Relaxed structures from a DFT study of B on In's site in free-standing monolayer InSe

They can include metastable forms and reference structures, such as a clean host or a free molecule. Learned potentials proposed many of the starting structures, and made any amorphous part.

A slab (BIn71Se72, charge -2), relaxed in r2SCAN+rVV10:
144
Lattice="24.0428 0 0 -12.0214 20.8217 0 0 0 21" pbc="T T F"
Se 4.036 2.327 7.774
Se 20.023 2.327 7.78
Se -1.994 5.787 7.819
Se 2.004 5.782 7.833
Se -8.003 16.195 7.823
Se 8.018 16.195 7.826
Se 12.03 16.168 7.774
Se -6.004 19.661 7.827
Se 6.017 19.662 7.825
Se 8.026 2.311 7.872
Se 12.029 2.311 7.88
Se 16.03 2.31 7.868
Se 6.016 5.788 7.874
Se 10.024 5.783 7.884
Se 14.032 5.782 7.884
Se 18.039 5.787 7.877
Se -4.002 9.247 7.889
Se 4.015 9.248 7.886
Se 0.009 9.255 7.867
Se 8.02 9.254 7.879
Se 12.028 9.254 7.884
Se 16.038 9.254 7.877
Se -6.006 12.723 7.884
Se -1.995 12.722 7.874
Se 2.012 12.723 7.874
Se 6.021 12.723 7.887
Se 10.02 12.72 7.873
Se 14.038 12.72 7.874
Se -3.997 16.192 7.865
Se 0.007 16.192 7.873
Se 4.013 16.193 7.865
Se -1.999 19.667 7.883
Se 2.012 19.666 7.884
Se 0.006 2.179 8.007
Se -10.126 19.731 8.008
Se 10.14 19.729 8.002
In 4.019 0.028 9.077
In 20.041 0.024 9.075
In 2.036 3.455 9.08
In 6.002 3.46 9.123
In 18.051 3.458 9.123
In 22.025 3.466 9.076
In -3.981 6.921 9.148
In 0.002 6.928 9.119
In 3.997 6.924 9.148
In -8.01 13.903 9.144
In -3.998 13.882 9.149
In 8.026 13.901 9.145
In 12.029 13.897 9.122
In -1.998 17.348 9.148
In 2.013 17.347 9.149
In 10.046 17.333 9.074
In 14.013 17.332 9.075
In -6.014 17.356 9.115
In 6.028 17.358 9.116
In -4.02 20.815 9.144
In 4.034 20.815 9.143
In 12.028 0 9.161
In 10.025 3.466 9.155
In 14.034 3.466 9.155
In 8.017 6.941 9.156
In 12.028 6.94 9.161
In 16.037 6.942 9.155
In -6.006 10.41 9.163
In -1.992 10.408 9.151
In 2.009 10.41 9.151
In 6.018 10.408 9.163
In 10.022 10.411 9.156
In 14.036 10.41 9.155
In 0.008 13.879 9.152
In 4.013 13.884 9.15
In -12.017 20.819 9.587
In 10.102 17.384 11.85
In 20.112 0.048 11.851
In 3.946 0.051 11.853
In 2.016 3.381 11.856
In 22.042 3.391 11.853
In 6 3.46 11.919
In 10.021 3.465 11.945
In 14.036 3.464 11.945
In 18.052 3.456 11.918
In -3.963 6.894 11.944
In 0 6.9 11.91
In 3.977 6.897 11.944
In 8.015 6.94 11.946
In 16.039 6.941 11.945
In -1.992 10.4 11.94
In 2.008 10.402 11.941
In 10.022 10.415 11.946
In 14.035 10.415 11.945
In -8.024 13.934 11.94
In -4.006 13.887 11.939
In 0.007 13.879 11.944
In 4.02 13.889 11.94
In 8.04 13.933 11.941
In 12.028 13.898 11.916
In -6.037 17.369 11.907
In -2.006 17.351 11.939
In 2.02 17.35 11.939
In 6.051 17.37 11.906
In 13.957 17.383 11.852
B -12.018 20.816 11.913
In -4.054 20.81 11.94
In 4.066 20.811 11.939
In 12.028 6.94 11.952
In -6.002 10.413 11.955
In 6.014 10.411 11.956
In 0.006 20.816 11.953
Se 0.004 1.896 12.848
Se -10.368 19.869 12.842
Se 10.382 19.867 12.846
Se 4.003 2.307 13.214
Se 8.004 2.308 13.203
Se 12.029 2.312 13.222
Se 16.051 2.306 13.206
Se 20.056 2.307 13.205
Se -1.956 5.683 13.196
Se 1.965 5.681 13.183
Se 6.006 5.77 13.204
Se 10.019 5.78 13.222
Se 14.036 5.779 13.221
Se 18.048 5.768 13.2
Se -3.99 9.225 13.206
Se 0.008 9.215 13.2
Se 4.003 9.226 13.21
Se 8.021 9.254 13.226
Se 12.029 9.26 13.222
Se 16.036 9.254 13.226
Se -6.021 12.748 13.209
Se -2.002 12.72 13.214
Se 2.016 12.721 13.215
Se 6.036 12.747 13.208
Se 10.03 12.741 13.203
Se 14.028 12.741 13.201
Se -4.033 16.213 13.198
Se 0.007 16.199 13.213
Se 4.049 16.214 13.199
Se 12.029 16.205 13.207
Se -8.073 16.282 13.187
Se 8.088 16.282 13.184
Se -6.112 19.677 13.183
Se -2.026 19.667 13.208
Se 2.039 19.666 13.207
Se 6.125 19.679 13.182

A slab (BIn71Se72, charge -2, net moment 2 μB), relaxed in r2SCAN+rVV10:
144
Lattice="24.0428 0 0 -12.0214 20.8217 0 0 0 21" pbc="T T F"
Se 12.019 16.15 7.732
Se 3.959 2.36 7.836
Se 20.08 2.36 7.836
Se 8.003 9.233 7.836
Se 12.02 9.23 7.832
Se 16.036 9.233 7.836
Se -6.008 12.709 7.835
Se -2.003 12.719 7.848
Se 1.999 12.719 7.848
Se 6.003 12.709 7.835
Se 10.007 12.697 7.817
Se 14.032 12.697 7.818
Se -8.011 16.17 7.771
Se -4.011 16.195 7.833
Se -0.002 16.197 7.841
Se 4.008 16.194 7.833
Se 8.007 16.169 7.772
Se -6.024 19.662 7.81
Se 6.019 19.662 7.811
Se 7.993 2.309 7.859
Se 12.02 2.306 7.856
Se 16.047 2.309 7.86
Se -1.978 5.746 7.901
Se 1.974 5.746 7.901
Se 5.991 5.775 7.863
Se 10.009 5.767 7.851
Se 14.031 5.767 7.851
Se 18.048 5.776 7.864
Se -3.996 9.238 7.857
Se -0.002 9.235 7.881
Se 3.993 9.238 7.857
Se -10.088 19.676 7.862
Se -2.014 19.672 7.857
Se 2.01 19.672 7.859
Se 10.083 19.677 7.864
Se -0.002 2.16 8.13
In 3.968 0.015 9.042
In 20.07 0.015 9.043
In 10.037 17.329 9.037
In 14.002 17.329 9.036
In 5.971 3.454 9.133
In 10.005 3.454 9.128
In 14.034 3.453 9.129
In 18.068 3.454 9.134
In -3.983 6.922 9.145
In 3.979 6.922 9.144
In 8 6.925 9.125
In 12.019 6.921 9.118
In 16.039 6.926 9.125
In -2.004 10.408 9.137
In 2 10.408 9.137
In 6.004 10.398 9.115
In 10.012 10.392 9.102
In 14.027 10.392 9.102
In 18.035 10.397 9.115
In -8.019 13.886 9.09
In -4.013 13.882 9.11
In -0.002 13.884 9.12
In 4.009 13.882 9.111
In 8.015 13.885 9.09
In 12.019 13.878 9.065
In -6.045 17.345 9.082
In -2.012 17.349 9.115
In 2.009 17.349 9.115
In 6.041 17.345 9.083
In -4.042 20.81 9.125
In -0.002 20.815 9.136
In 4.038 20.81 9.125
In -0.002 6.926 9.189
In 1.997 3.457 9.267
In 22.042 3.457 9.268
In 12.019 20.647 9.468
B 12.02 19.946 11.594
In 3.868 0.063 11.816
In 20.17 0.063 11.817
In 10.067 17.329 11.808
In 13.972 17.329 11.807
In 10.002 3.45 11.916
In 14.037 3.449 11.916
In 5.957 3.454 11.923
In 18.082 3.454 11.924
In -3.988 6.945 11.932
In 3.984 6.945 11.932
In 8 6.926 11.912
In 12.019 6.92 11.907
In 16.039 6.926 11.912
In -2.009 10.428 11.924
In 2.006 10.428 11.924
In 6.014 10.417 11.901
In 10.014 10.394 11.888
In 14.025 10.394 11.888
In 18.025 10.416 11.901
In -4.024 13.899 11.898
In -0.002 13.898 11.909
In 4.02 13.899 11.899
In 8.027 13.903 11.883
In 12.019 13.87 11.854
In 16.012 13.904 11.883
In -6.071 17.355 11.872
In -2.02 17.358 11.901
In 2.016 17.357 11.901
In 6.067 17.355 11.873
In -4.089 20.808 11.916
In -0.002 20.812 11.926
In 4.086 20.808 11.917
In -0.002 6.946 11.982
In -1.906 3.452 12.055
In 1.902 3.452 12.054
Se -10.39 19.759 12.801
Se 10.387 19.759 12.8
Se 10.022 12.712 13.144
Se 14.017 12.713 13.143
Se 12.02 16.16 13.145
Se -6.162 19.674 13.128
Se 6.157 19.673 13.129
Se 3.991 2.29 13.225
Se 7.989 2.303 13.182
Se 12.019 2.308 13.192
Se 16.05 2.303 13.183
Se 20.047 2.29 13.226
Se 6 5.778 13.19
Se 10.012 5.77 13.184
Se 14.027 5.77 13.183
Se 18.039 5.779 13.19
Se 8.014 9.248 13.177
Se 12.02 9.242 13.168
Se 16.025 9.248 13.177
Se -4.021 9.277 13.191
Se -0.002 9.298 13.209
Se 4.018 9.277 13.191
Se -6.031 12.738 13.163
Se 6.027 12.738 13.164
Se -2.016 12.755 13.183
Se 2.011 12.755 13.183
Se -8.051 16.205 13.169
Se -4.045 16.222 13.157
Se -0.002 16.216 13.177
Se 4.042 16.221 13.158
Se 8.048 16.204 13.168
Se -2.044 19.67 13.174
Se 2.04 19.67 13.174
Se -0.002 2.28 13.268
Se -2.02 5.836 13.257
Se 2.016 5.836 13.257

A slab (BIn71Se72, charge +2), relaxed in HSE06:
144
Lattice="24.2335 0 0 -12.1167 20.9868 0 0 0 21" pbc="T T F"
Se 4.09 2.362 7.8
Se 20.145 2.362 7.799
Se 0.001 2.506 7.759
Se 12.118 16.265 7.799
Se -9.946 19.734 7.76
Se 9.947 19.734 7.762
Se 8.099 2.332 7.904
Se 12.117 2.328 7.917
Se 16.136 2.332 7.904
Se 6.069 5.848 7.904
Se 10.101 5.832 7.918
Se 14.133 5.832 7.918
Se 18.165 5.849 7.904
Se -2.029 5.851 7.878
Se 2.03 5.85 7.878
Se -4.04 9.334 7.92
Se 0.001 9.335 7.901
Se 4.042 9.334 7.92
Se 8.075 9.33 7.918
Se 12.117 9.324 7.918
Se 16.16 9.33 7.918
Se -6.054 12.821 7.92
Se -2.018 12.826 7.917
Se 2.019 12.826 7.916
Se 6.055 12.821 7.92
Se 10.087 12.808 7.904
Se 14.148 12.808 7.904
Se -8.064 16.304 7.879
Se -4.032 16.32 7.902
Se 0.001 16.322 7.916
Se 4.033 16.32 7.901
Se 8.065 16.304 7.877
Se -6.035 19.819 7.878
Se -2.013 19.82 7.921
Se 2.014 19.82 7.92
Se 6.036 19.82 7.877
In 0 0 8.035
In 4.118 0.073 9.082
In 20.115 0.073 9.081
In 2.121 3.53 9.082
In 6.104 3.524 9.138
In 18.131 3.524 9.137
In 22.114 3.53 9.081
In 0.001 7.013 9.14
In 12.118 13.94 9.138
In 10.121 17.384 9.081
In 14.114 17.385 9.082
In -6.043 17.481 9.141
In 6.045 17.481 9.14
In 8.1 0.006 9.166
In 12.117 0.004 9.184
In 16.134 0.006 9.165
In 10.114 3.506 9.175
In 14.121 3.507 9.174
In 4.055 7.012 9.165
In 8.094 7.006 9.175
In 12.117 6.996 9.179
In 16.141 7.006 9.175
In 20.179 7.012 9.165
In -2.016 10.499 9.172
In 2.017 10.499 9.172
In 6.062 10.492 9.184
In 10.097 10.476 9.175
In 14.137 10.476 9.175
In 18.173 10.492 9.184
In -4.032 13.991 9.172
In 0.001 13.992 9.175
In 4.033 13.991 9.172
In 8.072 13.97 9.165
In 16.163 13.97 9.166
In -2.015 17.484 9.172
In 2.016 17.484 9.172
In 4.03 0.115 11.876
In 20.203 0.117 11.875
In 2.113 3.433 11.876
In 22.122 3.432 11.875
In 6.102 3.523 11.946
In 18.133 3.523 11.945
In 0.001 6.975 11.934
In 12.118 13.942 11.946
In 10.202 17.438 11.875
In 14.033 17.441 11.876
In -6.076 17.5 11.935
In 6.078 17.501 11.934
In 8.056 0.006 11.969
In 12.117 0.001 11.987
In 16.179 0.006 11.969
In 10.111 3.502 11.977
In 14.124 3.502 11.976
In 4.033 6.974 11.969
In 8.088 7.005 11.977
In 12.117 6.996 11.982
In 16.146 7.005 11.977
In 20.202 6.974 11.969
In -6.058 10.494 11.987
In -2.014 10.488 11.973
In 2.016 10.488 11.973
In 6.059 10.494 11.987
In 10.095 10.481 11.977
In 14.139 10.481 11.977
In -4.041 13.998 11.973
In 0.001 13.992 11.976
In 4.042 13.998 11.972
In 8.094 14.008 11.969
In 16.14 14.008 11.97
In -2.026 17.488 11.973
In 2.027 17.488 11.972
B 0.001 0.001 12.652
Se 0.001 1.958 12.884
Se -10.421 20.009 12.882
Se 10.423 20.009 12.875
Se 4.064 2.347 13.228
Se 8.073 2.333 13.222
Se 12.118 2.331 13.24
Se 16.162 2.333 13.221
Se 20.171 2.347 13.227
Se -1.983 5.719 13.171
Se 1.984 5.719 13.171
Se 6.057 5.825 13.222
Se 10.096 5.829 13.235
Se 14.139 5.829 13.235
Se 18.178 5.825 13.222
Se -4.027 9.302 13.224
Se 0.001 9.285 13.215
Se 4.028 9.302 13.224
Se 8.077 9.329 13.241
Se 12.117 9.33 13.235
Se 16.158 9.329 13.24
Se -6.074 12.848 13.224
Se -2.024 12.823 13.226
Se 2.026 12.823 13.226
Se 6.076 12.848 13.224
Se 10.101 12.83 13.221
Se 14.134 12.83 13.222
Se -4.076 16.345 13.215
Se 0.001 16.33 13.226
Se 4.077 16.345 13.214
Se 12.118 16.295 13.228
Se -8.156 16.41 13.171
Se 8.157 16.41 13.171
Se -6.172 19.846 13.171
Se -2.047 19.825 13.224
Se 2.048 19.824 13.224
Se 6.173 19.846 13.171

A slab (BIn71Se72, charge +1, net moment 1 μB), relaxed in HSE06:
144
Lattice="24.2335 0 0 -12.1167 20.9868 0 0 0 21" pbc="T T F"
Se 4.075 2.352 7.783
Se 20.16 2.352 7.784
Se -2.02 5.848 7.836
Se 2.021 5.848 7.836
Se -8.063 16.313 7.836
Se 8.064 16.313 7.836
Se 12.117 16.282 7.784
Se -6.042 19.812 7.836
Se 6.044 19.813 7.837
Se 8.089 2.33 7.891
Se 12.117 2.33 7.896
Se 16.145 2.33 7.891
Se 6.063 5.84 7.891
Se 10.099 5.83 7.9
Se 14.135 5.83 7.9
Se 18.172 5.84 7.891
Se -4.04 9.329 7.9
Se 0 9.333 7.884
Se 4.041 9.329 7.9
Se 8.077 9.328 7.897
Se 12.117 9.326 7.9
Se 16.158 9.328 7.897
Se -6.057 12.823 7.9
Se -2.018 12.826 7.892
Se 2.019 12.826 7.892
Se 6.058 12.823 7.9
Se 10.091 12.816 7.892
Se 14.144 12.816 7.892
Se -4.034 16.32 7.884
Se 0.001 16.322 7.892
Se 4.036 16.321 7.884
Se -2.017 19.821 7.899
Se 2.018 19.821 7.899
Se 0 2.232 8.083
Se -10.187 19.872 8.087
Se 10.191 19.874 8.092
In 4.096 0.044 9.057
In 20.138 0.045 9.058
In 2.086 3.526 9.056
In 6.067 3.502 9.119
In 18.168 3.502 9.119
In 22.148 3.526 9.056
In -4.034 6.996 9.138
In 0 6.996 9.113
In 4.035 6.996 9.138
In -2.017 10.497 9.147
In 2.018 10.497 9.147
In -8.075 13.994 9.138
In -4.034 13.991 9.147
In 0.001 13.991 9.149
In 4.036 13.991 9.147
In 8.076 13.995 9.138
In 12.117 13.982 9.12
In 10.108 17.417 9.058
In 14.128 17.417 9.058
In -6.058 17.488 9.113
In -2.017 17.485 9.147
In 2.018 17.485 9.147
In 6.059 17.489 9.113
In -4.041 20.983 9.138
In 4.042 20.983 9.138
In 12.117 0.002 9.157
In 10.105 3.5 9.152
In 14.129 3.5 9.152
In 8.084 7 9.152
In 12.117 6.995 9.157
In 16.15 7 9.152
In 6.061 10.492 9.157
In 10.096 10.485 9.152
In 14.138 10.485 9.153
In 18.173 10.492 9.157
In 0.003 0.005 9.529
In 4.043 0.101 11.839
In 20.19 0.102 11.84
In 2.11 3.45 11.839
In 22.124 3.45 11.839
In 10.184 17.433 11.84
In 14.05 17.433 11.84
In 6.07 3.504 11.926
In 18.164 3.504 11.926
In -4.017 6.966 11.943
In 0 6.964 11.912
In 4.017 6.966 11.943
In -2.015 10.487 11.946
In 2.016 10.487 11.946
In -8.092 14.024 11.943
In -4.042 13.997 11.946
In 4.042 13.997 11.946
In 8.093 14.024 11.943
In 12.117 13.978 11.927
In -6.086 17.504 11.912
In -2.026 17.488 11.946
In 2.027 17.488 11.946
In 6.086 17.504 11.912
In -4.075 20.982 11.943
In 4.076 20.983 11.943
B 0 -0.002 12.01
In 12.117 0.001 11.958
In 10.103 3.497 11.952
In 14.131 3.497 11.952
In 8.08 7 11.952
In 12.117 6.995 11.958
In 16.154 7 11.952
In -6.059 10.493 11.958
In 6.059 10.493 11.958
In 10.095 10.488 11.952
In 14.14 10.488 11.952
In 0 13.991 11.95
Se 0 1.931 12.705
Se -10.444 20.019 12.706
Se 10.443 20.019 12.707
Se 4.047 2.336 13.215
Se 8.067 2.328 13.191
Se 12.117 2.33 13.213
Se 16.167 2.328 13.191
Se 20.187 2.336 13.216
Se -1.982 5.731 13.167
Se 1.983 5.731 13.167
Se 6.05 5.822 13.191
Se 10.093 5.827 13.208
Se 14.141 5.827 13.208
Se 18.184 5.822 13.191
Se -4.028 9.302 13.194
Se 0 9.286 13.184
Se 4.029 9.302 13.193
Se 8.077 9.328 13.213
Se 12.117 9.332 13.208
Se 16.157 9.328 13.213
Se -6.074 12.846 13.194
Se -2.024 12.822 13.2
Se 2.024 12.822 13.2
Se 6.075 12.846 13.193
Se 10.1 12.836 13.191
Se 14.134 12.836 13.191
Se -4.074 16.343 13.184
Se 0 16.328 13.2
Se 4.075 16.343 13.184
Se 12.117 16.313 13.217
Se -8.144 16.403 13.167
Se 8.144 16.403 13.168
Se -6.161 19.837 13.167
Se -2.046 19.824 13.193
Se 2.046 19.824 13.193
Se 6.162 19.837 13.168

A slab (BIn71Se72), relaxed in HSE06:
144
Lattice="24.2335 0 0 -12.1167 20.9868 0 0 0 21" pbc="T T F"
Se 4.059 2.343 7.796
Se 20.175 2.343 7.796
Se -2.017 5.83 7.845
Se 2.017 5.83 7.844
Se -8.077 16.325 7.845
Se 8.077 16.325 7.845
Se 12.117 16.3 7.797
Se -6.059 19.818 7.844
Se 6.06 19.818 7.845
Se 8.082 2.33 7.89
Se 12.117 2.33 7.896
Se 16.152 2.33 7.89
Se 6.059 5.834 7.89
Se 10.097 5.83 7.899
Se 14.136 5.83 7.899
Se 18.175 5.834 7.89
Se -4.04 9.324 7.899
Se 0 9.329 7.881
Se 4.04 9.324 7.899
Se 8.077 9.328 7.896
Se 12.117 9.327 7.899
Se 16.157 9.328 7.896
Se -6.061 12.826 7.899
Se -2.019 12.825 7.89
Se 2.02 12.825 7.89
Se 6.062 12.826 7.899
Se 10.094 12.822 7.89
Se 14.14 12.822 7.89
Se -4.037 16.322 7.88
Se 0 16.323 7.89
Se 4.038 16.322 7.881
Se -2.021 19.823 7.898
Se 2.022 19.823 7.898
Se 0 2.202 8.006
Se -10.21 19.886 8.005
Se 10.21 19.886 8.006
In 4.035 0.021 9.064
In 20.198 0.021 9.065
In 2.037 3.484 9.065
In 6.043 3.489 9.118
In 10.097 3.495 9.148
In 14.137 3.495 9.148
In 18.19 3.489 9.118
In 22.197 3.484 9.065
In -4.023 6.982 9.135
In 0 6.984 9.111
In 4.024 6.982 9.135
In 8.076 6.996 9.149
In 16.158 6.996 9.149
In -2.016 10.492 9.142
In 2.016 10.492 9.142
In 10.096 10.495 9.149
In 14.138 10.495 9.149
In -8.082 14.011 9.135
In -4.038 13.994 9.142
In 0 13.991 9.144
In 4.038 13.994 9.142
In 8.082 14.011 9.135
In 12.117 14.008 9.119
In -6.068 17.495 9.11
In -2.022 17.486 9.142
In 2.022 17.486 9.142
In 6.068 17.494 9.111
In 10.118 17.481 9.065
In 14.116 17.481 9.065
In -4.058 20.98 9.135
In 4.058 20.98 9.135
In 12.117 -0.001 9.152
In 12.117 6.996 9.153
In -6.058 10.494 9.153
In 6.058 10.493 9.153
In 0 0 9.568
In 3.959 0.059 11.849
In 20.277 0.06 11.85
In 2.03 3.397 11.85
In 10.19 17.53 11.85
B 0.001 0 11.892
In 22.204 3.397 11.85
In 6.04 3.487 11.922
In 10.094 3.492 11.947
In 14.14 3.492 11.947
In 18.194 3.487 11.922
In -4.006 6.95 11.938
In 0 6.954 11.91
In 4.006 6.95 11.938
In 8.071 6.996 11.947
In 16.163 6.995 11.947
In -2.014 10.483 11.941
In 2.015 10.483 11.941
In 10.094 10.499 11.947
In 14.14 10.499 11.947
In -8.1 14.042 11.938
In -4.045 14.001 11.941
In 0 13.991 11.944
In 4.046 14.001 11.941
In 8.101 14.042 11.938
In 12.117 14.013 11.922
In -6.094 17.51 11.909
In -2.031 17.49 11.941
In 2.031 17.49 11.941
In 6.095 17.509 11.91
In 14.044 17.531 11.85
In -4.094 20.981 11.937
In 4.095 20.981 11.938
In 12.117 6.996 11.952
In -6.056 10.495 11.952
In 6.057 10.495 11.953
In 0 20.984 11.952
Se 0 1.899 12.824
Se -10.471 20.038 12.824
Se 10.473 20.037 12.824
Se 4.027 2.324 13.196
Se 8.059 2.328 13.183
Se 12.117 2.33 13.204
Se 16.175 2.328 13.183
Se 20.207 2.324 13.197
Se -1.979 5.72 13.155
Se 1.98 5.72 13.155
Se 6.046 5.815 13.184
Se 10.092 5.826 13.2
Se 14.142 5.826 13.2
Se 18.188 5.815 13.183
Se -4.028 9.298 13.184
Se 0 9.287 13.179
Se 4.029 9.298 13.184
Se 8.077 9.328 13.204
Se 12.117 9.334 13.2
Se 16.157 9.328 13.204
Se -6.078 12.849 13.184
Se -2.025 12.822 13.191
Se 2.025 12.822 13.191
Se 6.079 12.849 13.184
Se 10.104 12.844 13.184
Se 14.13 12.843 13.184
Se -4.074 16.343 13.179
Se 0 16.329 13.191
Se 4.074 16.343 13.179
Se 12.117 16.338 13.197
Se -8.153 16.413 13.155
Se 8.153 16.413 13.155
Se -6.173 19.841 13.155
Se -2.05 19.827 13.184
Se 2.05 19.827 13.184
Se 6.174 19.841 13.155

A slab (BIn71Se72, charge +2), relaxed in rev-vdW-DF2:
144
Lattice="24.2958 0 0 -12.1479 21.0408 0 0 0 21" pbc="T T F"
Se 4.104 2.369 7.742
Se 20.192 2.369 7.743
Se 0 2.521 7.732
Se 12.148 16.302 7.74
Se -9.964 19.78 7.734
Se 9.964 19.78 7.734
Se -2.035 5.872 7.824
Se 2.036 5.871 7.824
Se 0 9.36 7.849
Se 10.111 12.839 7.85
Se 14.185 12.839 7.85
Se -8.08 16.341 7.821
Se 8.08 16.341 7.822
Se -4.041 16.36 7.848
Se 4.041 16.36 7.848
Se -6.045 19.868 7.822
Se 6.045 19.868 7.823
Se 8.121 2.337 7.851
Se 12.148 2.333 7.863
Se 16.175 2.337 7.851
Se 10.127 5.846 7.863
Se 14.169 5.846 7.863
Se 6.084 5.865 7.851
Se 18.212 5.864 7.852
Se 12.148 9.347 7.862
Se -4.051 9.359 7.866
Se 4.051 9.359 7.866
Se 8.095 9.353 7.862
Se 16.202 9.353 7.862
Se -6.068 12.852 7.866
Se -2.023 12.859 7.863
Se 2.023 12.859 7.863
Se 6.068 12.852 7.866
Se 0 16.363 7.863
Se -2.017 19.87 7.866
Se 2.017 19.87 7.866
In 0 0 8.104
In 8.124 0.005 9.149
In 16.172 0.005 9.15
In 4.141 0.077 9.066
In 20.155 0.077 9.067
In 2.137 3.546 9.066
In 6.12 3.533 9.119
In 18.176 3.533 9.12
In 22.159 3.546 9.066
In 0 7.032 9.125
In 8.091 14.002 9.149
In 12.148 13.974 9.118
In 16.205 14.003 9.148
In 10.145 17.415 9.065
In 14.152 17.415 9.064
In -6.058 17.524 9.123
In 6.058 17.524 9.123
In 12.148 0.004 9.167
In 10.14 3.516 9.157
In 14.156 3.516 9.157
In 4.066 7.032 9.15
In 8.115 7.024 9.157
In 12.148 7.013 9.161
In 16.181 7.024 9.157
In 20.23 7.032 9.151
In -2.022 10.526 9.156
In 2.022 10.527 9.155
In 6.077 10.518 9.166
In 10.123 10.501 9.156
In 14.173 10.501 9.156
In 18.219 10.518 9.167
In -4.042 14.025 9.155
In 0 14.027 9.159
In 4.043 14.025 9.155
In -2.02 17.528 9.155
In 2.02 17.528 9.155
In 4.05 0.119 11.867
In 20.246 0.119 11.867
In 2.128 3.448 11.867
In 22.167 3.448 11.866
In 6.119 3.533 11.935
In 18.178 3.533 11.936
In 0 6.995 11.927
In 12.148 13.975 11.933
In -6.089 17.543 11.924
In 6.089 17.543 11.925
In 10.227 17.474 11.865
In 14.069 17.474 11.864
In 8.077 0.004 11.961
In 12.148 0.001 11.977
In 16.219 0.004 11.962
In 10.138 3.512 11.966
In 14.159 3.512 11.966
In 4.042 6.993 11.962
In 8.11 7.023 11.966
In 12.148 7.013 11.97
In 16.186 7.023 11.966
In 20.254 6.993 11.963
In -6.075 10.52 11.977
In -2.02 10.516 11.964
In 2.02 10.516 11.964
In 6.075 10.52 11.977
In 10.121 10.505 11.965
In 14.176 10.505 11.965
In -4.05 14.033 11.963
In 0 14.027 11.967
In 4.051 14.033 11.963
In 8.113 14.044 11.961
In 16.183 14.044 11.96
In -2.03 17.532 11.963
In 2.031 17.532 11.964
B 0 0.001 12.623
Se 0 1.967 12.882
Se -10.444 20.057 12.882
Se 10.445 20.057 12.881
Se 8.096 2.339 13.246
Se 16.2 2.339 13.247
Se -1.988 5.737 13.202
Se 1.988 5.737 13.202
Se 6.074 5.841 13.247
Se 18.222 5.841 13.247
Se 0 9.311 13.244
Se 10.127 12.86 13.245
Se 14.17 12.86 13.245
Se -4.085 16.385 13.243
Se 4.085 16.385 13.243
Se -8.173 16.451 13.199
Se 8.174 16.451 13.2
Se -6.185 19.893 13.201
Se 6.185 19.893 13.201
Se 12.148 2.337 13.268
Se 4.08 2.355 13.259
Se 20.216 2.356 13.26
Se 10.122 5.843 13.261
Se 14.174 5.844 13.261
Se -4.038 9.328 13.252
Se 4.038 9.328 13.252
Se 8.098 9.352 13.267
Se 12.148 9.354 13.261
Se 16.198 9.352 13.268
Se -6.089 12.881 13.251
Se -2.029 12.855 13.255
Se 2.03 12.855 13.255
Se 6.09 12.881 13.251
Se 12.148 16.33 13.257
Se 0 16.37 13.255
Se -2.051 19.874 13.251
Se 2.051 19.874 13.252
